Relaxed structures from a DFT study of gaseous Au(N2); name: (dinitrogen)gold

They can include metastable forms and fragments. An ion may have rearranged or come apart. Learned potentials proposed many of the starting structures.

The neutral form of Au(N2) (1 Au and 2 N atoms, doublet), relaxed in ωB97X-D3(BJ):
3
pbc="F F F"
Au 1.398 1.919 0.358
N -0.728 -0.506 -0.481
N -0.67 -1.413 0.122

The cation of Au(N2) (1 Au and 2 N atoms, charge +1, singlet), relaxed in ωB97X-D3(BJ):
3
pbc="F F F"
Au 0.02 0.945 1.494
N -0.016 -0.764 -1.207
N -0.004 -0.181 -0.287

The anion of Au(N2) (1 Au and 2 N atoms, charge -1, singlet), relaxed in ωB97X-D3(BJ):
3
pbc="F F F"
Au 0.569 1.373 2.295
N 0.245 -0.803 -1.203
N -0.814 -0.569 -1.092
